Relaxed surfaces of CuAlSiSe4 (I-4)

Miller indices refer to the conventional cell with roughly a = 5.2 Å, c = 11.1 Å. A slab's termination, or an adsorbate's site, needn't be the most stable one. Unless it was free, the lattice is the bulk crystal's, which may come from another functional.

A (001) slab (6 Al, 6 Cu, 24 Se and 6 Si atoms), relaxed in r2SCAN+rVV10 with the first 16 atoms held:
42
Lattice="5.22 0 0 0 10.44 0 0 0 30.7423" pbc="T T F"
Cu 2.61 2.61 12.604
Cu 2.61 7.83 12.604
Se 3.961 1.15 13.941
Se 1.259 4.07 13.941
Se 3.961 6.37 13.941
Se 1.259 9.29 13.941
Si 2.61 0 15.371
Al 0 2.61 15.371
Si 2.61 5.22 15.371
Al 0 7.83 15.371
Se 1.46 1.351 16.802
Se 3.76 3.869 16.802
Se 1.46 6.571 16.802
Se 3.76 9.089 16.802
Cu 0 0 18.138
Cu 0 5.22 18.138
Cu 0.001 0 8.024
Se 3.735 1.611 8.305
Se 1.232 3.898 8.301
Se 3.989 6.541 8.301
Se 1.486 8.828 8.305
Al 2.61 0 9.772
Si 0.02 2.706 9.765
Al 2.61 5.22 9.751
Si 5.2 7.734 9.765
Se 1.145 1.286 11.201
Se 4.032 3.962 11.25
Se 1.187 6.479 11.25
Se 4.075 9.154 11.201
Se 3.907 1.451 19.496
Se 1.313 3.769 19.496
Se 3.861 6.657 19.539
Se 1.359 9.003 19.539
Al 2.589 0.102 20.974
Si 0 2.61 21.006
Al 2.631 5.118 20.974
Si 0 7.83 20.963
Se 1.264 1.398 22.444
Se 3.956 3.821 22.444
Se 1.017 6.326 22.436
Se 4.203 9.333 22.436
Cu 2.611 7.829 22.728

A (100) slab (4 Al, 4 Cu, 16 Se and 4 Si atoms), relaxed in r2SCAN+rVV10:
28
Lattice="5.22 0 0 0 11.0682 0 0 0 24.8892" pbc="T T F"
Se 3.811 1.477 6.622
Se 1.202 9.653 7.006
Cu 5.068 0.308 8.223
Al 3.147 2.208 8.608
Si 2.126 8.734 8.676
Se 1.199 6.851 9.586
Se 4.141 4.119 9.721
Se 3.817 9.733 9.738
Se 1.31 1.259 9.89
Cu 2.623 5.511 11.017
Si 0.116 2.762 11.134
Al 5.109 8.226 11.122
Se 3.96 1.293 12.293
Se 1.34 9.708 12.392
Se 1.27 4.174 12.497
Se 3.87 6.827 12.596
Al 2.721 2.692 13.767
Si 2.494 8.296 13.755
Cu 5.207 11.045 13.872
Se 1.3 6.793 14.999
Se 4.013 4.199 15.151
Se 3.689 9.653 15.168
Se 1.411 1.316 15.303
Si 0.484 3.2 16.213
Al 4.683 7.742 16.281
Cu 2.762 5.842 16.666
Se 1.408 4.119 17.883
Se 4.019 7.011 18.268

A (001) slab (8 Al, 8 Cu, 32 Se and 8 Si atoms), relaxed in r2SCAN+rVV10 with the first 18 atoms held:
56
Lattice="5.22 0 0 0 10.44 0 0 0 36.2764" pbc="T T F"
Si 2.61 0 15.371
Al 0 2.61 15.371
Si 2.61 5.22 15.371
Al 0 7.83 15.371
Se 1.46 1.351 16.802
Se 3.76 3.869 16.802
Se 1.46 6.571 16.802
Se 3.76 9.089 16.802
Cu 0 0 18.138
Cu 0 5.22 18.138
Se 3.869 1.46 19.475
Se 1.351 3.76 19.475
Se 3.869 6.68 19.475
Se 1.351 8.98 19.475
Al 2.61 0 20.905
Si 0 2.61 20.905
Al 2.61 5.22 20.905
Si 0 7.83 20.905
Cu 0 0 7.986
Se 3.734 1.612 8.266
Se 1.232 3.899 8.269
Se 3.988 6.54 8.269
Se 1.486 8.828 8.266
Al 2.61 0 9.731
Si 0.017 2.707 9.729
Al 2.61 5.22 9.721
Si 5.203 7.733 9.729
Se 1.136 1.277 11.16
Se 4.029 3.956 11.22
Se 1.191 6.484 11.22
Se 4.084 9.163 11.16
Cu 2.592 2.592 12.552
Cu 2.628 7.848 12.552
Se 3.946 1.166 13.915
Se 1.269 4.049 13.918
Se 3.951 6.391 13.918
Se 1.274 9.275 13.915
Se 1.165 1.275 22.36
Se 4.049 3.953 22.359
Se 1.171 6.488 22.359
Se 4.055 9.165 22.36
Cu 2.594 2.627 23.724
Cu 2.626 7.813 23.724
Se 3.921 1.163 25.059
Se 1.244 4.057 25.115
Se 3.976 6.383 25.115
Se 1.299 9.277 25.059
Al 0.018 2.508 26.543
Si 2.61 5.22 26.539
Al 5.202 7.932 26.543
Si 2.61 0 26.568
Se 1.346 1.21 28.008
Se 3.627 3.715 28.011
Se 1.593 6.725 28.011
Se 3.874 9.23 28.008
Cu 0 5.22 28.302
